Relaxed point defects in Ca6HfO8 (Fm-3m)

Each is one defect in a periodic cell, named by the atoms that it adds and removes. Nearby atoms may have rearranged, and its site needn't be the most stable one. Unless it was free, the lattice is the bulk crystal's, which may come from another functional.

One interstitial Sr atom (Ca24Hf4O32Sr, charge +1, atomic moments summing to 0.5 μB), loosely relaxed in r2SCAN:
61
Lattice="0 9.5289 0 -9.5289 0 0 0 0 9.5289" pbc="T T T"
O -4.799 4.742 2.126
O -0.016 9.523 2.053
Ca -4.782 2.294 2.267
O -7.163 2.379 2.341
Ca -0.019 2.363 2.342
Ca -7.247 4.76 2.268
Ca -2.346 4.764 2.293
O -7.173 7.139 2.348
Ca -4.778 7.193 2.292
O -2.385 7.157 2.333
Ca -0.019 7.153 2.338
Ca -7.175 9.524 2.341
Ca -2.387 9.523 2.337
O -2.403 2.368 2.351
O -0.031 4.752 2.643
O -4.787 9.51 2.645
O -4.772 2.16 4.713
Ca -7.222 2.317 4.736
Ca -2.329 2.297 4.733
O -0.014 2.678 4.726
O -2.197 4.742 4.743
O -7.386 4.766 4.715
Sr -4.791 4.754 4.72
Hf -0.027 4.764 4.724
O -0.03 6.846 4.736
Ca -7.244 7.21 4.731
Ca -2.348 7.19 4.725
O -4.798 7.35 4.742
O -6.865 9.526 4.725
Hf -4.78 9.52 4.727
O -2.697 9.51 4.736
O -4.777 -0.001 6.806
O -0.013 4.76 6.804
O -7.18 2.359 7.128
O -2.392 2.377 7.114
Ca -0.016 2.357 7.126
O -7.162 7.148 7.112
O -2.401 7.137 7.122
Ca -0.016 7.147 7.121
Ca -7.179 9.524 7.125
Ca -2.39 9.522 7.121
Ca -4.787 2.317 7.165
Ca -7.224 4.752 7.166
Ca -2.326 4.757 7.189
Ca -4.781 7.215 7.187
O -4.772 4.769 7.314
O -0.02 9.517 7.399
Hf -0.015 0 9.49
O -0.02 2.092 9.499
Ca -7.179 2.359 9.494
Ca -2.39 2.362 9.497
O -4.779 2.678 9.482
O -6.863 4.76 9.483
Hf -4.782 4.759 9.484
O -2.701 4.753 9.503
O -4.786 6.84 9.502
Ca -7.175 7.149 9.495
Ca -2.387 7.153 9.497
O -0.016 7.435 9.493
O -7.452 9.518 9.498
O -2.109 9.523 9.493

One interstitial Sr atom (Ca48Hf8O64Sr, charge +2), relaxed in r2SCAN:
121
Lattice="-9.5289 0 9.5289 0 9.5289 9.5289 -9.5289 9.5289 0" pbc="T T T"
Hf 0 0 0
Ca -2.374 2.374 0.008
Hf -4.765 4.764 0.005
Ca -7.155 7.155 0.008
O -4.765 4.765 2.065
O -9.529 9.529 2.093
Ca -2.374 0.008 2.374
O -2.385 2.385 2.386
Ca -0.008 2.374 2.374
O -7.144 7.143 2.385
Ca -9.521 7.155 2.374
Ca -7.155 9.521 2.374
Hf -4.765 0.005 4.765
O -4.765 2.065 4.765
Hf -9.524 4.764 4.765
O -7.464 4.764 4.764
O -2.065 4.765 4.765
Hf -0.005 4.764 4.765
O -9.533 6.847 4.765
Ca -7.15 7.149 4.765
Ca -11.832 7.225 4.765
O -4.764 7.463 4.764
O -12.211 9.525 4.765
O -6.847 9.533 4.765
Hf -4.764 9.523 4.765
Ca -7.226 11.832 4.765
Ca -11.908 11.908 4.765
O -9.525 12.211 4.765
O -9.533 4.764 6.847
O -14.294 9.525 6.847
O -4.765 9.533 6.847
O -9.525 14.293 6.847
O -7.144 2.385 7.144
Ca -7.149 4.764 7.15
O -7.144 7.143 7.144
Ca -4.765 7.149 7.15
O -2.385 7.143 7.144
O -11.914 11.914 7.144
Ca -7.155 0.008 7.155
Ca -9.521 2.374 7.155
Ca -11.832 4.764 7.226
Ca -14.294 7.226 7.226
O -11.907 7.15 7.151
Ca -9.521 7.155 7.155
Ca -0.008 7.155 7.155
Ca -11.903 9.537 7.155
Ca -7.155 9.521 7.155
Ca -2.374 9.521 7.155
Ca -4.765 11.832 7.226
Ca -14.293 11.908 7.15
Ca -9.537 11.903 7.155
O -7.151 11.907 7.151
Ca -11.908 14.293 7.15
Ca -7.226 14.293 7.226
O -9.529 9.529 7.436
O -4.764 4.764 7.464
O -9.529 2.093 9.529
Ca -7.155 2.374 9.521
O -12.211 4.764 9.525
O -6.847 4.765 9.533
Hf -4.764 4.764 9.524
O -14.294 6.847 9.525
O -4.765 6.847 9.533
Ca -11.903 7.155 9.537
Ca -7.155 7.155 9.521
Ca -2.374 7.155 9.521
O -9.529 7.436 9.529
O -16.965 9.529 9.529
O -11.622 9.529 9.529
Hf -9.529 9.529 9.529
O -7.436 9.528 9.529
O -2.093 9.529 9.529
O -9.529 11.622 9.529
Ca -11.903 11.903 9.521
Ca -7.155 11.903 9.537
O -14.293 12.21 9.533
O -4.764 12.21 9.525
O -12.211 14.293 9.533
O -6.847 14.294 9.525
O -9.529 16.965 9.529
O -9.529 9.529 11.622
O -14.293 14.293 11.74
Ca -7.226 4.764 11.832
Ca -4.765 7.226 11.832
Ca -14.293 11.832 11.832
Ca -11.832 14.293 11.833
Ca -11.909 4.764 11.909
Ca -14.294 7.15 11.908
O -11.914 7.144 11.914
Ca -9.537 7.155 11.903
O -7.151 7.15 11.908
Ca -11.903 9.521 11.903
Ca -7.155 9.537 11.903
O -16.68 11.907 11.907
O -11.907 11.907 11.907
Ca -9.521 11.903 11.903
O -7.144 11.914 11.914
Ca -4.765 11.908 11.909
Ca -7.15 14.293 11.908
O -11.907 16.68 11.908
O -9.525 4.764 12.211
O -14.293 9.533 12.211
O -4.765 9.525 12.211
O -9.533 14.293 12.211
O -9.525 6.847 14.294
Ca -11.909 7.149 14.294
Ca -7.226 7.226 14.294
O -12.211 9.532 14.294
O -6.847 9.525 14.294
O -14.293 11.739 14.293
Ca -11.832 11.832 14.294
Ca -7.15 11.908 14.294
O -9.533 12.21 14.293
O -16.848 14.294 14.294
Sr -14.294 14.293 14.294
O -11.74 14.293 14.293
O -14.294 16.847 14.294
O -11.907 11.907 16.68
O -16.68 16.68 16.68
O -14.294 14.293 16.848
O -9.529 9.529 16.965

One interstitial Sr atom (Ca48Hf8O64Sr, atomic moments summing to 1 μB), relaxed in r2SCAN:
121
Lattice="-9.5289 0 9.5289 0 9.5289 9.5289 -9.5289 9.5289 0" pbc="T T T"
Ca -2.379 2.373 0.007
Ca -7.152 7.154 0.006
O -4.765 4.765 2.07
O -9.529 9.53 2.092
Ca -2.378 0.006 2.38
O -2.386 2.389 2.386
Ca -0.006 2.373 2.381
O -7.147 7.143 2.387
Ca -4.765 7.149 2.382
Ca -9.524 7.154 2.381
Ca -7.152 9.523 2.381
O -4.765 2.078 4.764
O -7.458 4.764 4.765
O -2.071 4.765 4.764
O -9.533 6.853 4.767
Ca -7.148 7.149 4.764
Ca -2.382 7.149 4.765
Ca -11.861 7.201 4.763
O -4.764 7.45 4.764
O -12.206 9.528 4.763
O -6.852 9.529 4.766
Ca -11.91 11.908 4.765
Ca -7.198 11.856 4.766
O -9.525 12.204 4.762
O -9.531 4.767 6.849
O -14.293 9.537 6.857
O -4.765 9.527 6.853
O -9.527 14.295 6.852
Ca -7.15 0.006 7.15
Ca -9.523 2.375 7.15
O -7.146 2.388 7.148
Ca -7.149 4.764 7.148
O -7.143 7.139 7.142
Ca -4.764 7.149 7.148
O -2.386 7.143 7.148
Ca -9.523 7.156 7.148
Ca -11.906 9.535 7.148
Ca -7.151 9.522 7.149
Ca -14.293 11.909 7.146
O -11.911 11.915 7.141
Ca -9.534 11.903 7.148
Ca -11.909 14.294 7.149
Ca -11.847 4.764 7.212
Ca -14.294 7.214 7.21
O -11.904 7.156 7.157
Ca -0.005 7.153 7.151
Ca -2.38 9.523 7.152
O -7.158 11.9 7.158
Ca -4.766 11.854 7.2
Ca -7.209 14.293 7.209
O -9.529 9.528 7.437
O -4.765 4.764 7.458
O -9.529 2.092 9.528
Ca -7.15 2.375 9.524
O -12.208 4.76 9.527
O -6.85 4.769 9.531
O -14.297 6.858 9.533
O -4.769 6.855 9.531
Ca -11.908 7.153 9.534
Ca -7.15 7.156 9.522
Ca -2.381 7.154 9.525
O -9.53 7.436 9.529
O -16.966 9.529 9.528
O -11.621 9.528 9.53
Hf -9.529 9.531 9.529
O -7.437 9.528 9.529
O -2.092 9.529 9.529
O -9.53 11.625 9.53
Ca -11.906 11.904 9.523
Ca -7.149 11.904 9.533
O -14.291 12.2 9.525
O -4.761 12.203 9.527
Hf -14.291 14.291 9.534
O -12.206 14.29 9.531
O -6.852 14.296 9.526
O -9.529 16.962 9.528
Hf -9.529 19.055 9.529
O -9.529 9.529 11.62
O -14.296 14.286 11.718
Ca -7.212 4.765 11.846
Ca -14.293 11.844 11.848
Ca -11.849 14.294 11.849
Ca -11.91 4.765 11.909
O -11.912 7.141 11.91
Ca -9.535 7.154 11.908
O -7.158 7.156 11.904
Ca -4.764 7.204 11.857
Ca -11.908 9.523 11.908
Ca -7.149 9.535 11.906
O -16.683 11.902 11.9
O -11.906 11.902 11.906
Ca -9.524 11.905 11.906
O -7.143 11.914 11.909
Ca -4.766 11.908 11.91
Ca -7.149 14.293 11.909
O -11.9 16.686 11.899
O -9.527 4.761 12.209
O -14.294 9.521 12.201
O -4.764 9.53 12.205
O -9.531 14.292 12.206
O -9.535 6.859 14.295
Ca -7.211 7.214 14.293
Hf -14.29 9.535 14.291
O -12.199 9.519 14.294
O -6.859 9.538 14.292
O -14.286 11.711 14.288
Ca -11.848 11.844 14.293
Ca -7.147 11.909 14.292
O -9.523 12.198 14.292
Hf -19.053 14.296 14.295
O -16.869 14.302 14.29
Sr -14.293 14.293 14.293
O -11.718 14.284 14.296
Hf -9.534 14.29 14.291
O -14.301 16.875 14.299
Hf -14.297 19.051 14.295
O -11.901 11.901 16.683
O -16.681 16.684 16.68
O -14.291 14.3 16.868
O -9.529 9.529 16.966
Hf -14.296 14.295 19.052

One interstitial Sr atom (Ca48Hf8O64Sr, charge -1, atomic moments summing to 1.5 μB), relaxed in r2SCAN:
121
Lattice="-9.5289 0 9.5289 0 9.5289 9.5289 -9.5289 9.5289 0" pbc="T T T"
Hf 0 -0.001 0
Ca -2.381 2.378 0.003
Ca -7.151 7.148 0.003
O -4.761 4.764 2.082
O -9.529 9.53 2.094
Ca -2.379 0.001 2.38
Ca -4.765 2.384 2.384
O -2.383 2.385 2.382
Ca -0.003 2.378 2.381
Ca -7.144 4.765 2.385
Ca -2.385 4.764 2.384
Ca -9.526 7.148 2.378
O -7.144 7.146 2.385
Ca -4.766 7.145 2.384
Ca -7.149 9.525 2.38
O -4.765 2.081 4.764
Ca -7.145 2.383 4.764
Ca -2.384 2.384 4.765
O -7.448 4.764 4.767
O -2.081 4.765 4.761
O -9.523 6.858 4.766
Ca -7.145 7.145 4.763
Ca -2.384 7.145 4.765
Ca -11.863 7.195 4.762
O -4.764 7.447 4.764
O -12.2 9.533 4.765
O -6.858 9.524 4.764
Ca -7.195 11.863 4.767
O -9.535 12.2 4.762
O -9.52 4.764 6.859
O -14.293 9.534 6.858
O -4.764 9.523 6.858
O -9.535 14.294 6.858
Ca -7.149 0.001 7.149
Ca -9.526 2.378 7.148
O -7.147 2.384 7.146
Ca -4.763 2.383 7.145
Ca -7.144 4.764 7.144
Ca -2.385 4.764 7.144
O -7.146 7.144 7.147
Ca -4.764 7.145 7.144
O -2.385 7.147 7.143
Ca -9.526 7.15 7.147
Ca -11.908 9.532 7.149
Ca -7.15 9.527 7.149
Ca -2.38 9.525 7.149
O -11.914 11.911 7.143
Ca -11.86 4.765 7.198
Ca -0.002 7.147 7.151
Ca -14.296 7.195 7.195
O -11.898 7.157 7.16
Ca -9.532 11.91 7.15
O -7.158 11.899 7.159
Ca -4.767 11.862 7.195
Ca -7.192 14.293 7.192
O -4.767 4.764 7.447
O -9.529 9.527 7.435
O -9.529 2.095 9.529
Ca -7.148 2.378 9.526
O -12.199 4.764 9.538
O -6.858 4.765 9.52
O -14.292 6.858 9.535
O -4.766 6.858 9.522
Ca -2.378 7.147 9.526
Ca -11.91 7.15 9.532
Ca -7.148 7.15 9.526
O -9.528 7.434 9.529
O -16.964 9.53 9.529
O -11.622 9.528 9.529
Hf -9.529 9.53 9.529
O -7.435 9.527 9.53
O -2.094 9.531 9.528
O -9.529 11.622 9.529
Ca -11.907 11.91 9.526
Ca -7.151 11.91 9.531
O -14.295 12.2 9.522
O -4.762 12.2 9.535
Hf -14.291 14.293 9.539
O -12.2 14.293 9.522
O -6.858 14.293 9.535
O -9.529 16.965 9.528
O -9.528 9.527 11.623
O -14.299 14.293 11.694
Ca -7.198 4.764 11.86
O -11.911 7.144 11.912
Ca -9.532 7.15 11.91
O -7.16 7.157 11.897
Ca -4.762 7.195 11.863
Ca -11.909 9.527 11.908
Ca -7.149 9.532 11.909
O -16.689 11.9 11.898
Ca -14.291 11.862 11.863
O -11.899 11.898 11.899
Ca -9.526 11.91 11.907
O -7.144 11.911 11.914
Ca -11.866 14.293 11.866
O -11.9 16.688 11.899
O -9.538 4.764 12.199
O -14.294 9.523 12.199
O -4.765 9.534 12.199
O -9.522 14.293 12.2
O -9.535 6.858 14.292
Ca -7.196 7.195 14.296
Hf -14.294 9.54 14.293
O -12.2 9.523 14.294
O -6.858 9.534 14.292
O -14.293 11.701 14.294
Ca -11.862 11.862 14.291
O -9.522 12.199 14.295
Hf -19.047 14.293 14.295
O -16.891 14.294 14.288
Sr -14.293 14.293 14.293
O -11.695 14.292 14.299
Hf -9.539 14.293 14.291
O -14.294 16.885 14.293
Hf -14.293 19.047 14.293
O -11.898 11.9 16.689
O -16.688 16.688 16.687
O -14.288 14.293 16.892
O -9.53 9.53 16.964
Hf -14.295 14.293 19.047
